Relaxed point defects in Ca3VN3 (Cmcm)

Each is one defect in a periodic cell, named by the atoms that it adds and removes. Nearby atoms may have rearranged, and its site needn't be the most stable one. Unless it was free, the lattice is the bulk crystal's, which may come from another functional.

V in place of one Ca atom (Ca23N24V9, charge +3), loosely relaxed in r2SCAN:
56
Lattice="-8.4902 0 5.0526 -8.4902 0 -5.0526 0 -10.329 0" pbc="T T T"
Ca -8.401 -9.2 -3.791
Ca -10.353 -6.387 -3.793
V -6.493 -5.987 -3.808
N -6.763 -4.173 -3.803
N -10.108 -3.878 -3.791
V -8.478 -3.22 -3.792
N -8.458 -1.424 -3.793
N -6.879 -6.363 -1.969
V -8.467 -7.151 -1.414
Ca -6.019 -9.246 -1.285
Ca -10.917 -9.098 -1.282
N -8.455 -8.943 -1.288
N -10.115 -6.471 -1.278
Ca -4.281 -6.262 -1.282
Ca -10.294 -3.957 -1.266
N -12.717 -3.867 -1.29
Ca -6.658 -3.928 -1.255
N -4.233 -3.869 -1.254
V -12.73 -2.049 -1.271
V -4.245 -2.049 -1.267
N -14.406 -1.352 -1.264
N -11.101 -1.256 -1.259
N -5.919 -1.349 -1.272
N -2.615 -1.257 -1.278
Ca -8.524 -1.115 -1.257
Ca -14.51 -9.245 -1.24
Ca -2.428 -9.095 -1.245
Ca -12.761 -6.261 -1.248
N -15.353 -6.362 -0.618
N -14.323 -9.222 1.263
Ca -8.459 -9.211 1.257
N -5.956 -9.017 1.267
N -2.641 -9.006 1.263
N -11.171 -8.863 1.263
V -4.299 -8.281 1.262
V -12.857 -8.239 1.262
N -4.33 -6.462 1.266
Ca -10.298 -6.382 1.261
Ca -6.728 -6.374 1.288
N -13.094 -6.334 1.256
Ca -12.602 -3.959 1.258
N -6.878 -3.966 1.261
Ca -4.264 -4.04 1.256
N -10.138 -3.947 1.263
V -8.512 -3.166 1.262
N -8.517 -1.336 1.264
Ca -14.515 -1.239 1.259
Ca -6.08 -1.211 1.259
Ca -2.42 -1.179 1.256
Ca -10.95 -1.086 1.259
N -8.456 -8.944 3.811
N -10.115 -6.469 3.798
Ca -10.296 -3.958 3.791
Ca -6.653 -3.917 3.774
Ca -8.526 -1.114 3.783
V -8.467 -7.151 3.939

V in place of one Ca atom (Ca23N24V9, charge -1, atomic moments summing to 3 μB), loosely relaxed in r2SCAN:
56
Lattice="-8.4902 0 5.0526 -8.4902 0 -5.0526 0 -10.329 0" pbc="T T T"
V -8.682 -9.224 -3.785
Ca -6.702 -6.466 -3.788
Ca -10.261 -6.389 -3.788
N -10.157 -3.854 -3.791
N -6.897 -3.901 -3.794
V -8.519 -3.093 -3.79
N -8.52 -1.249 -3.79
N -8.516 -9.056 -1.398
Ca -10.901 -9.152 -1.279
Ca -6.099 -9.125 -1.298
V -8.497 -7.212 -1.322
N -6.839 -6.476 -1.259
Ca -12.723 -6.293 -1.261
Ca -4.233 -6.294 -1.268
Ca -6.713 -4.011 -1.272
N -12.771 -3.867 -1.266
Ca -10.329 -3.948 -1.267
N -4.277 -3.869 -1.26
V -12.772 -2.044 -1.261
V -4.28 -2.046 -1.264
N -14.404 -1.268 -1.256
N -11.131 -1.29 -1.261
N -5.911 -1.268 -1.269
N -2.64 -1.289 -1.265
Ca -8.491 -1.081 -1.307
Ca -2.408 -9.152 -1.247
Ca -14.584 -9.125 -1.227
N -10.123 -6.412 -1.249
Ca -8.52 -9.183 1.264
N -11.067 -9.058 1.262
N -14.355 -9.02 1.263
N -5.84 -9.046 1.264
N -2.478 -9.005 1.263
V -12.71 -8.29 1.263
V -4.182 -8.307 1.263
N -12.718 -6.47 1.263
N -4.223 -6.494 1.262
Ca -6.669 -6.409 1.264
Ca -10.27 -6.33 1.265
Ca -12.801 -4.054 1.265
Ca -4.259 -4.056 1.265
N -10.155 -3.853 1.262
N -6.875 -3.914 1.259
V -8.503 -3.112 1.262
N -8.494 -1.295 1.262
Ca -10.929 -1.199 1.263
Ca -6.076 -1.171 1.263
Ca -2.421 -1.153 1.263
Ca -14.608 -1.112 1.263
N -6.839 -6.478 3.79
N -10.122 -6.412 3.783
Ca -6.717 -4.012 3.794
Ca -10.326 -3.948 3.794
Ca -8.492 -1.081 3.833
N -8.513 -9.055 3.924
V -8.497 -7.212 3.852

V in place of one Ca atom (Ca23N24V9, charge -3, atomic moments summing to 1.4 μB), loosely relaxed in r2SCAN:
56
Lattice="-8.4902 0 5.0526 -8.4902 0 -5.0526 0 -10.329 0" pbc="T T T"
V -8.715 -9.228 -3.754
Ca -6.697 -6.461 -3.795
Ca -10.303 -6.419 -3.794
N -6.846 -3.897 -3.789
N -10.189 -3.846 -3.785
V -8.506 -3.124 -3.783
N -8.526 -1.13 -3.786
N -8.517 -9.062 -1.385
Ca -10.896 -9.162 -1.305
Ca -6.106 -9.129 -1.291
V -8.501 -7.213 -1.336
N -6.842 -6.475 -1.273
Ca -12.73 -6.302 -1.295
Ca -10.329 -3.958 -1.28
Ca -6.713 -4.009 -1.273
N -4.285 -3.864 -1.288
V -12.771 -2.042 -1.266
V -4.279 -2.042 -1.268
N -14.405 -1.269 -1.263
N -5.911 -1.27 -1.268
N -2.639 -1.288 -1.279
Ca -8.499 -1.096 -1.347
Ca -2.399 -9.158 -1.21
Ca -14.597 -9.128 -1.227
N -10.126 -6.412 -1.238
Ca -4.236 -6.303 -1.229
N -12.769 -3.861 -1.248
N -11.127 -1.295 -1.247
Ca -8.512 -9.179 1.257
N -11.057 -9.063 1.266
N -14.322 -9.028 1.268
N -5.92 -9.04 1.261
N -2.412 -8.98 1.269
V -4.214 -8.364 1.268
V -12.692 -8.282 1.268
N -12.717 -6.463 1.266
N -4.222 -6.453 1.263
Ca -6.642 -6.423 1.256
Ca -10.278 -6.322 1.258
Ca -12.795 -4.057 1.261
Ca -4.235 -4.073 1.264
N -10.151 -3.854 1.265
N -6.878 -3.917 1.265
V -8.499 -3.109 1.269
N -8.493 -1.294 1.265
Ca -10.919 -1.194 1.26
Ca -6.086 -1.161 1.258
Ca -2.387 -1.15 1.26
Ca -14.638 -1.118 1.26
V -8.497 -7.218 3.848
N -6.842 -6.473 3.796
N -10.122 -6.414 3.766
Ca -10.338 -3.96 3.816
Ca -6.706 -4.006 3.808
N -8.511 -9.054 3.876
Ca -8.497 -1.093 3.876

V in place of one Ca atom (Ca23N24V9, charge +2, atomic moments summing to 0.9 μB), loosely relaxed in r2SCAN:
56
Lattice="-8.4902 0 5.0526 -8.4902 0 -5.0526 0 -10.329 0" pbc="T T T"
Ca -8.371 -9.173 -3.791
Ca -10.337 -6.38 -3.792
V -6.516 -6.047 -3.809
N -6.859 -4.158 -3.789
N -10.148 -3.88 -3.798
V -8.512 -3.211 -3.794
N -8.471 -1.401 -3.792
N -6.819 -6.348 -1.826
V -8.44 -7.143 -1.382
Ca -6.015 -9.242 -1.287
Ca -10.894 -9.076 -1.287
N -8.44 -8.947 -1.287
N -10.101 -6.467 -1.273
Ca -4.322 -6.271 -1.296
Ca -10.301 -3.976 -1.265
N -12.723 -3.868 -1.273
Ca -6.672 -3.929 -1.281
N -4.233 -3.865 -1.263
V -12.734 -2.049 -1.27
V -4.245 -2.047 -1.267
N -14.41 -1.356 -1.264
N -5.919 -1.35 -1.271
N -11.111 -1.242 -1.263
N -2.621 -1.24 -1.274
Ca -8.532 -1.104 -1.268
Ca -14.501 -9.253 -1.249
Ca -2.404 -9.072 -1.248
Ca -12.787 -6.272 -1.241
N -15.311 -6.346 -0.644
Ca -6.737 -6.352 1.233
N -14.33 -9.223 1.256
Ca -8.441 -9.194 1.257
N -5.935 -9.04 1.26
N -2.629 -8.989 1.259
N -11.131 -8.89 1.26
V -12.827 -8.278 1.258
V -4.291 -8.277 1.261
N -4.331 -6.458 1.267
N -13.032 -6.408 1.268
Ca -10.311 -6.386 1.26
Ca -12.657 -4.006 1.26
Ca -4.252 -4.042 1.258
N -10.149 -3.939 1.261
N -6.885 -3.94 1.261
V -8.524 -3.15 1.26
N -8.526 -1.321 1.259
Ca -14.538 -1.248 1.261
Ca -6.09 -1.227 1.257
Ca -10.956 -1.088 1.258
Ca -2.428 -1.15 1.257
N -8.437 -8.943 3.802
N -10.09 -6.473 3.793
Ca -10.305 -3.977 3.782
Ca -6.669 -3.925 3.794
Ca -8.537 -1.106 3.787
V -8.437 -7.145 3.909

V in place of one Ca atom (Ca23N24V9, charge -2, atomic moments summing to 2.4 μB), loosely relaxed in r2SCAN:
56
Lattice="-8.4902 0 5.0526 -8.4902 0 -5.0526 0 -10.329 0" pbc="T T T"
V -8.676 -9.231 -3.768
Ca -6.698 -6.464 -3.788
Ca -10.269 -6.39 -3.787
N -10.152 -3.854 -3.794
N -6.901 -3.906 -3.797
V -8.517 -3.09 -3.792
N -8.525 -1.236 -3.79
N -8.516 -9.067 -1.406
Ca -10.897 -9.15 -1.282
Ca -6.1 -9.122 -1.297
V -8.497 -7.217 -1.327
N -6.842 -6.477 -1.256
Ca -12.722 -6.293 -1.268
Ca -4.233 -6.293 -1.264
Ca -6.709 -4.009 -1.276
N -12.769 -3.876 -1.261
Ca -10.336 -3.945 -1.27
N -4.28 -3.876 -1.265
V -12.771 -2.037 -1.265
V -4.279 -2.037 -1.268
N -14.411 -1.265 -1.251
N -11.119 -1.289 -1.255
N -5.915 -1.263 -1.265
N -2.632 -1.283 -1.262
Ca -8.491 -1.093 -1.312
Ca -14.593 -9.122 -1.23
Ca -2.402 -9.148 -1.239
N -10.116 -6.412 -1.245
Ca -8.519 -9.178 1.263
N -11.063 -9.065 1.259
N -14.359 -9.026 1.262
N -5.857 -9.043 1.255
N -2.465 -9.006 1.263
V -12.71 -8.295 1.266
V -4.185 -8.317 1.265
N -12.722 -6.465 1.265
N -4.22 -6.487 1.264
Ca -6.655 -6.411 1.266
Ca -10.284 -6.331 1.266
Ca -4.258 -4.053 1.268
Ca -12.797 -4.05 1.266
N -10.15 -3.858 1.261
N -6.879 -3.918 1.256
V -8.502 -3.111 1.264
N -8.496 -1.29 1.261
Ca -10.929 -1.204 1.261
Ca -6.08 -1.168 1.263
Ca -2.421 -1.154 1.264
Ca -14.617 -1.115 1.262
N -6.841 -6.476 3.796
N -10.118 -6.411 3.785
Ca -6.709 -4.005 3.792
Ca -10.336 -3.947 3.795
Ca -8.49 -1.087 3.834
N -8.513 -9.058 3.915
V -8.497 -7.214 3.853

V in place of one N atom (Ca24N23V9, charge +2, atomic moments summing to 1.9 μB), loosely relaxed in r2SCAN:
56
Lattice="-8.4902 0 5.0526 -8.4902 0 -5.0526 0 -10.329 0" pbc="T T T"
Ca -8.578 -9.164 -3.793
Ca -10.482 -6.495 -3.797
V -7.99 -4.949 -3.783
N -10.092 -4.077 -3.797
V -8.706 -2.896 -3.79
N -8.562 -1.103 -3.789
N -7.23 -5.889 -2.017
V -8.51 -7.032 -1.409
Ca -14.415 -9.348 -1.271
Ca -5.92 -9.348 -1.258
Ca -10.831 -9.042 -1.26
Ca -2.347 -9.043 -1.268
N -8.313 -8.843 -1.345
N -10.215 -6.519 -1.288
Ca -4.177 -6.24 -1.305
Ca -10.18 -4.031 -1.286
N -4.155 -3.855 -1.291
V -12.661 -2.04 -1.251
V -4.171 -2.039 -1.284
N -14.344 -1.36 -1.259
N -5.854 -1.361 -1.273
N -11.074 -1.179 -1.284
N -2.583 -1.18 -1.254
Ca -8.544 -1.044 -1.252
Ca -12.662 -6.24 -1.228
N -12.644 -3.856 -1.247
Ca -6.617 -3.753 -1.213
N -15.724 -5.892 -0.532
N -14.084 -9.237 1.265
Ca -8.358 -9.154 1.259
N -5.891 -9.147 1.263
N -10.825 -9.045 1.263
N -2.654 -8.928 1.262
V -12.479 -8.392 1.26
V -4.34 -8.263 1.262
Ca -14.873 -7.072 1.25
N -12.592 -6.577 1.259
Ca -10.194 -6.384 1.257
N -4.415 -6.445 1.263
Ca -6.767 -6.19 1.266
Ca -12.521 -4.099 1.257
Ca -4.148 -4.025 1.257
N -10.081 -3.928 1.261
N -6.805 -3.83 1.263
V -8.475 -3.107 1.264
N -8.47 -1.29 1.264
Ca -6.055 -1.281 1.26
Ca -14.557 -1.22 1.258
Ca -10.889 -1.145 1.259
Ca -2.552 -0.979 1.258
Ca -6.618 -3.752 3.743
N -10.222 -6.522 3.804
Ca -10.18 -4.032 3.808
Ca -8.543 -1.043 3.779
N -8.316 -8.846 3.865
V -8.516 -7.033 3.922

V in place of one N atom (Ca24N23V9, charge +4, atomic moments summing to 1.7 μB), loosely relaxed in r2SCAN:
56
Lattice="-8.4902 0 5.0526 -8.4902 0 -5.0526 0 -10.329 0" pbc="T T T"
Ca -8.466 -9.284 -3.793
Ca -10.338 -6.464 -3.791
Ca -6.659 -6.435 -3.793
N -10.381 -3.938 -3.789
V -8.776 -3.29 -3.794
V -6.712 -1.955 -3.792
N -8.618 -1.475 -3.792
N -6.033 -1.479 -2.085
V -4.38 -2.131 -1.411
N -2.777 -1.346 -1.406
Ca -10.925 -9.163 -1.264
Ca -2.441 -9.164 -1.268
N -8.505 -9.071 -1.284
Ca -6.111 -9.001 -1.281
V -8.521 -7.238 -1.281
N -10.141 -6.455 -1.262
N -6.851 -6.534 -1.288
Ca -12.684 -6.311 -1.289
Ca -10.36 -4.018 -1.253
N -12.804 -3.886 -1.295
Ca -8.493 -1.153 -1.279
Ca -14.608 -9.001 -1.247
Ca -4.194 -6.313 -1.244
Ca -6.755 -4.161 -1.197
N -4.307 -3.89 -1.243
V -12.872 -2.128 -1.124
N -11.267 -1.343 -1.128
N -14.52 -1.472 -0.445
Ca -8.498 -9.232 1.259
N -5.909 -9.151 1.263
N -11.197 -9.146 1.261
N -2.604 -9.142 1.26
N -14.317 -8.712 1.264
V -4.25 -8.389 1.261
V -12.653 -8.049 1.26
N -4.257 -6.581 1.26
Ca -6.663 -6.491 1.259
N -12.631 -6.276 1.256
Ca -10.176 -6.274 1.26
Ca -4.325 -4.132 1.257
Ca -12.565 -4.016 1.258
N -6.795 -4.005 1.259
N -10.063 -3.837 1.263
V -8.38 -3.183 1.26
Ca -10.633 -1.384 1.26
N -8.313 -1.362 1.26
Ca -5.975 -1.185 1.253
Ca -2.573 -1.209 1.257
Ca -13.118 -0.314 1.265
Ca -6.762 -4.158 3.716
N -8.512 -9.069 3.804
V -8.522 -7.235 3.802
N -10.144 -6.456 3.781
N -6.852 -6.531 3.804
Ca -10.353 -4.017 3.775
Ca -8.484 -1.151 3.805

V in place of one N atom (Ca24N23V9, charge +6), loosely relaxed in r2SCAN:
56
Lattice="-8.4902 0 5.0526 -8.4902 0 -5.0526 0 -10.329 0" pbc="T T T"
N -10.023 -3.786 -3.858
V -8.407 -3.117 -3.892
Ca -8.555 -9.228 -3.75
Ca -6.6 -6.604 -3.765
Ca -10.287 -6.371 -3.757
N -8.419 -1.381 -3.762
N -8.466 -8.912 -1.261
V -8.47 -7.105 -1.259
V -4.384 -2.026 -1.264
N -14.413 -1.388 -1.267
Ca -2.537 -9.251 -1.22
Ca -14.572 -9.118 -1.23
Ca -10.855 -9.029 -1.234
Ca -6.064 -9.027 -1.214
N -6.808 -6.374 -1.191
N -10.108 -6.343 -1.212
Ca -4.202 -6.298 -1.222
Ca -12.8 -6.235 -1.218
Ca -10.194 -3.949 -1.235
N -4.417 -3.848 -1.215
Ca -2.091 -3.748 -1.214
N -12.789 -3.616 -1.192
V -12.494 -1.781 -1.215
N -2.709 -1.358 -1.247
N -10.845 -1.257 -1.248
N -5.964 -1.197 -1.243
Ca -8.407 -1.059 -1.241
Ca -6.757 -4.018 -1.127
Ca -5.99 -1.004 1.216
Ca -8.525 -9.217 1.257
N -11.053 -9.058 1.303
N -2.574 -9.076 1.296
N -14.334 -8.98 1.309
N -5.853 -8.977 1.31
V -12.668 -8.282 1.275
V -4.186 -8.283 1.326
N -12.693 -6.456 1.276
Ca -6.595 -6.536 1.308
N -4.202 -6.454 1.344
Ca -10.278 -6.394 1.292
Ca -12.589 -4.057 1.302
Ca -4.214 -4.058 1.292
N -8.433 -1.335 1.253
Ca -10.858 -1.155 1.326
Ca -2.38 -1.18 1.259
Ca -14.468 -0.976 1.349
N -9.996 -3.855 1.439
V -8.391 -3.086 1.405
N -6.715 -3.8 1.982
V -6.119 -3.154 3.615
Ca -8.155 -4.91 3.733
N -8.585 -9.244 3.833
V -8.548 -7.478 3.812
N -10.016 -6.397 3.847
Ca -8.59 -1.172 3.815
N -6.885 -6.788 3.859

V in place of one N atom (Ca24N23V9, charge -2), loosely relaxed in r2SCAN:
56
Lattice="-8.4902 0 5.0526 -8.4902 0 -5.0526 0 -10.329 0" pbc="T T T"
Ca -8.444 -9.182 -3.798
Ca -10.324 -6.392 -3.802
Ca -6.59 -6.345 -3.801
N -10.324 -4.082 -3.807
N -6.442 -3.929 -3.802
V -8.366 -3.835 -3.814
V -9.379 -2.263 -3.794
Ca -5.994 -9.201 -1.302
Ca -10.828 -8.991 -1.253
Ca -2.336 -8.989 -1.297
V -8.414 -7.13 -1.271
N -6.78 -6.35 -1.25
Ca -12.775 -6.214 -1.274
Ca -4.28 -6.212 -1.271
Ca -10.273 -4.031 -1.271
Ca -6.623 -3.86 -1.316
N -12.675 -3.799 -1.294
N -4.185 -3.796 -1.264
V -12.717 -1.988 -1.287
V -4.225 -1.985 -1.274
N -14.4 -1.306 -1.313
N -11.107 -1.14 -1.287
N -2.621 -1.133 -1.265
Ca -14.494 -9.209 -1.246
N -8.402 -8.945 -1.222
N -10.108 -6.47 -1.237
N -5.904 -1.298 -1.244
Ca -8.534 -1.05 -1.174
N -14.335 -9.047 1.248
N -11.015 -8.996 1.248
N -2.583 -8.753 1.235
Ca -10.272 -6.38 1.25
N -4.336 -6.384 1.25
Ca -6.71 -6.174 1.248
Ca -12.646 -4.031 1.248
N -6.863 -3.785 1.239
V -8.528 -3.108 1.249
Ca -14.741 -1.457 1.248
Ca -6.132 -1.279 1.249
Ca -10.979 -1.08 1.247
Ca -8.392 -9.154 1.25
N -5.806 -9.166 1.251
V -12.692 -8.287 1.253
V -4.291 -8.177 1.256
N -12.678 -6.491 1.251
Ca -4.151 -3.966 1.25
N -10.123 -3.941 1.251
N -8.554 -1.278 1.253
Ca -2.929 -0.665 1.251
N -8.405 -8.94 3.727
N -10.108 -6.468 3.733
N -6.78 -6.349 3.744
Ca -8.549 -1.057 3.679
V -8.414 -7.125 3.767
Ca -10.277 -4.029 3.77
Ca -6.623 -3.857 3.806

V in place of one N atom (Ca24N23V9, charge -4), loosely relaxed in r2SCAN:
56
Lattice="-8.4902 0 5.0526 -8.4902 0 -5.0526 0 -10.329 0" pbc="T T T"
V -8.497 -1.567 -4.069
Ca -8.488 -9.08 -3.814
Ca -10.332 -6.325 -3.794
Ca -6.652 -6.319 -3.795
N -10.39 -3.949 -3.767
N -6.584 -3.943 -3.766
V -8.488 -3.515 -3.805
N -14.38 -1.272 -1.386
N -2.605 -1.265 -1.381
Ca -10.878 -9.134 -1.308
Ca -6.099 -9.137 -1.304
V -8.486 -7.117 -1.277
N -6.801 -6.418 -1.252
Ca -12.744 -6.257 -1.261
Ca -4.234 -6.256 -1.261
N -12.73 -3.855 -1.259
Ca -10.311 -3.933 -1.318
Ca -6.671 -3.927 -1.317
N -4.25 -3.854 -1.259
V -12.732 -2.029 -1.277
V -4.249 -2.028 -1.276
Ca -14.594 -9.174 -1.226
Ca -2.382 -9.165 -1.23
N -8.488 -8.932 -1.196
N -10.174 -6.423 -1.249
N -5.879 -1.251 -1.185
N -11.103 -1.25 -1.184
Ca -8.491 -1.073 -1.194
Ca -8.491 -9.148 1.232
N -11.044 -9.039 1.25
V -8.49 -3.117 1.231
N -8.494 -1.283 1.224
Ca -10.924 -1.154 1.238
Ca -6.064 -1.161 1.236
N -14.322 -9.008 1.253
N -5.937 -9.043 1.251
N -2.66 -9.005 1.253
V -12.685 -8.27 1.264
V -4.298 -8.27 1.264
N -12.69 -6.46 1.267
N -4.295 -6.46 1.266
Ca -10.282 -6.313 1.259
Ca -6.703 -6.311 1.257
Ca -12.711 -4.03 1.263
Ca -4.263 -4.028 1.265
N -10.12 -3.883 1.258
N -6.858 -3.88 1.255
Ca -14.464 -1.279 1.282
Ca -2.526 -1.265 1.282
Ca -8.492 -1.071 3.598
N -8.488 -8.945 3.667
V -8.486 -7.122 3.765
N -10.156 -6.403 3.779
N -6.819 -6.398 3.777
Ca -10.315 -3.878 3.851
Ca -6.667 -3.875 3.852

V in place of one N atom (Ca24N23V9, charge +3, atomic moments summing to 1 μB), loosely relaxed in r2SCAN:
56
Lattice="-8.4902 0 5.0526 -8.4902 0 -5.0526 0 -10.329 0" pbc="T T T"
Ca -8.52 -9.146 -3.794
Ca -6.39 -7.012 -3.789
Ca -10.491 -6.56 -3.792
V -8.096 -4.879 -3.797
N -10.007 -4.167 -3.794
V -8.685 -2.856 -3.794
N -8.515 -1.072 -3.79
N -7.471 -5.752 -2.175
N -8.299 -8.815 -1.35
V -8.555 -7.015 -1.394
Ca -14.404 -9.369 -1.277
Ca -5.912 -9.37 -1.251
Ca -10.825 -9.074 -1.258
Ca -2.334 -9.073 -1.273
N -10.253 -6.56 -1.262
Ca -4.133 -6.252 -1.298
Ca -10.149 -4.052 -1.266
N -4.137 -3.873 -1.289
V -12.634 -2.056 -1.251
V -4.145 -2.055 -1.284
N -5.829 -1.384 -1.283
N -11.041 -1.206 -1.294
Ca -8.534 -1.042 -1.253
Ca -12.63 -6.252 -1.232
N -12.625 -3.873 -1.249
Ca -6.609 -3.747 -1.215
N -14.319 -1.383 -1.25
N -2.55 -1.209 -1.245
N -15.947 -5.757 -0.362
N -14.113 -9.206 1.266
Ca -8.349 -9.154 1.257
N -5.902 -9.168 1.263
N -10.838 -9.044 1.264
N -2.667 -8.93 1.259
V -12.495 -8.385 1.261
V -4.356 -8.277 1.26
N -12.598 -6.568 1.263
N -4.424 -6.457 1.264
Ca -10.192 -6.401 1.259
Ca -6.78 -6.197 1.259
Ca -12.486 -4.094 1.257
Ca -4.127 -4.043 1.258
N -10.062 -3.945 1.26
N -6.795 -3.838 1.26
V -8.463 -3.108 1.26
N -8.457 -1.291 1.264
Ca -6.035 -1.296 1.26
Ca -14.523 -1.202 1.259
Ca -10.872 -1.143 1.258
Ca -2.552 -0.959 1.258
Ca -6.609 -3.746 3.735
N -10.247 -6.556 3.781
Ca -10.153 -4.045 3.784
Ca -8.533 -1.042 3.777
N -8.298 -8.816 3.87
V -8.55 -7.014 3.915

V in place of one N atom (Ca24N23V9, charge -1, atomic moments summing to 0.8 μB), loosely relaxed in r2SCAN:
56
Lattice="-8.4902 0 5.0526 -8.4902 0 -5.0526 0 -10.329 0" pbc="T T T"
Ca -8.439 -9.141 -3.802
Ca -10.327 -6.389 -3.805
Ca -6.589 -6.346 -3.803
N -10.303 -4.08 -3.804
N -6.463 -3.902 -3.804
V -8.356 -3.839 -3.81
V -9.45 -2.21 -3.797
Ca -5.989 -9.205 -1.296
Ca -2.336 -8.982 -1.3
V -8.416 -7.14 -1.266
N -6.792 -6.346 -1.258
Ca -12.774 -6.223 -1.277
Ca -4.281 -6.222 -1.27
Ca -10.273 -4.039 -1.27
Ca -6.615 -3.865 -1.303
N -12.667 -3.803 -1.281
N -4.179 -3.803 -1.277
V -12.701 -1.995 -1.291
V -4.21 -1.995 -1.269
N -14.379 -1.312 -1.298
N -5.888 -1.312 -1.255
N -11.092 -1.141 -1.335
Ca -14.484 -9.203 -1.25
Ca -10.826 -8.986 -1.25
N -8.399 -8.956 -1.244
N -10.103 -6.476 -1.242
Ca -8.539 -1.059 -1.21
N -2.605 -1.139 -1.224
N -5.788 -9.185 1.249
N -11.017 -9.003 1.248
N -2.593 -8.736 1.242
N -12.684 -6.495 1.25
Ca -10.278 -6.386 1.248
Ca -6.723 -6.168 1.249
Ca -12.64 -4.037 1.248
Ca -4.144 -3.967 1.248
N -10.118 -3.94 1.248
N -6.862 -3.777 1.247
Ca -14.702 -1.414 1.25
Ca -6.149 -1.293 1.25
Ca -10.974 -1.085 1.247
Ca -3.024 -0.628 1.245
Ca -8.391 -9.159 1.25
N -14.329 -9.069 1.252
V -12.692 -8.294 1.253
V -4.294 -8.165 1.255
N -4.349 -6.374 1.25
V -8.531 -3.104 1.251
N -8.561 -1.276 1.251
N -8.401 -8.951 3.744
N -10.105 -6.475 3.737
Ca -8.544 -1.063 3.715
V -8.416 -7.136 3.764
N -6.788 -6.35 3.753
Ca -10.275 -4.04 3.771
Ca -6.611 -3.866 3.8

V in place of one N atom (Ca24N23V9, charge -3, atomic moments summing to 0.4 μB), relaxed in r2SCAN:
56
Lattice="-8.4902 0 5.0526 -8.4902 0 -5.0526 0 -10.329 0" pbc="T T T"
Ca -8.478 -9.139 -3.8
Ca -10.336 -6.389 -3.806
Ca -6.572 -6.355 -3.808
N -10.291 -4.096 -3.803
N -6.495 -3.925 -3.806
V -8.382 -3.815 -3.801
V -9.482 -2.145 -3.791
N -11.011 -1.206 -1.351
Ca -6 -9.198 -1.3
Ca -10.836 -9.028 -1.254
Ca -2.342 -9.027 -1.297
V -8.425 -7.142 -1.27
N -6.794 -6.361 -1.262
Ca -12.743 -6.223 -1.283
Ca -4.255 -6.233 -1.286
Ca -10.303 -3.981 -1.283
Ca -6.592 -3.875 -1.298
N -12.676 -3.827 -1.283
N -4.184 -3.832 -1.263
V -12.708 -1.976 -1.308
V -4.215 -1.981 -1.261
N -14.415 -1.311 -1.278
N -5.917 -1.31 -1.268
Ca -14.492 -9.2 -1.243
N -8.413 -8.955 -1.247
N -10.103 -6.459 -1.248
N -2.53 -1.196 -1.198
Ca -8.518 -1.07 -1.214
N -5.824 -9.154 1.247
N -14.344 -9.028 1.249
N -10.993 -9.014 1.249
N -2.583 -8.737 1.233
N -12.671 -6.49 1.239
Ca -10.287 -6.363 1.247
Ca -6.703 -6.185 1.249
Ca -12.654 -4.015 1.249
Ca -4.151 -3.958 1.249
N -10.119 -3.926 1.246
N -6.86 -3.799 1.242
Ca -14.673 -1.395 1.25
Ca -6.14 -1.268 1.247
Ca -10.956 -1.107 1.248
Ca -3.058 -0.623 1.245
Ca -8.409 -9.165 1.25
V -12.683 -8.301 1.253
V -4.295 -8.164 1.254
N -4.337 -6.372 1.255
V -8.522 -3.101 1.254
N -8.539 -1.277 1.255
N -8.412 -8.953 3.75
N -10.105 -6.456 3.743
Ca -8.521 -1.075 3.718
V -8.425 -7.14 3.765
N -6.792 -6.362 3.755
Ca -10.3 -3.991 3.789
Ca -6.59 -3.874 3.806

N in place of one Ca atom (Ca23N25V8, charge +1), loosely relaxed in r2SCAN:
56
Lattice="-8.4902 0 5.0526 -8.4902 0 -5.0526 0 -10.329 0" pbc="T T T"
N -10.56 -8.366 -3.791
N -9.199 -7.871 -3.79
Ca -6.593 -6.596 -3.789
Ca -10.422 -5.974 -3.789
N -6.901 -4.147 -3.787
N -10.213 -3.674 -3.787
V -8.457 -3.196 -3.788
N -8.381 -1.433 -3.789
V -8.667 -7.433 -1.755
N -7.057 -6.703 -1.413
Ca -2.468 -9.26 -1.327
Ca -6.101 -9.058 -1.284
Ca -4.089 -6.282 -1.304
Ca -6.796 -4.211 -1.293
N -12.846 -3.875 -1.269
N -4.356 -3.876 -1.262
V -12.816 -2.043 -1.276
V -4.327 -2.043 -1.254
N -11.141 -1.343 -1.308
N -14.389 -1.167 -1.272
N -5.899 -1.168 -1.256
Ca -8.392 -1.09 -1.349
Ca -10.96 -9.259 -1.201
Ca -14.591 -9.058 -1.239
N -10.1 -6.468 -1.24
Ca -12.584 -6.283 -1.219
Ca -10.375 -3.827 -1.245
N -2.652 -1.343 -1.226
N -8.591 -9.056 -1.045
Ca -8.61 -9.353 1.262
N -10.992 -9.141 1.263
N -14.181 -8.969 1.266
N -5.644 -8.914 1.266
V -12.577 -8.27 1.264
V -3.977 -8.155 1.265
Ca -6.647 -6.592 1.26
N -12.606 -6.439 1.266
N -4.28 -6.396 1.267
Ca -10.196 -6.254 1.264
N -6.951 -4.183 1.264
Ca -12.899 -4.04 1.262
Ca -4.466 -3.98 1.262
N -10.166 -3.836 1.264
V -8.476 -3.203 1.265
N -8.42 -1.384 1.265
Ca -10.902 -1.301 1.259
Ca -2.271 -1.283 1.259
Ca -14.556 -0.985 1.262
Ca -6.017 -1.019 1.262
N -8.59 -9.054 3.571
N -10.099 -6.465 3.767
Ca -6.797 -4.214 3.824
Ca -10.375 -3.826 3.773
N -7.055 -6.705 3.941
Ca -8.391 -1.09 3.879
V -8.666 -7.432 4.281
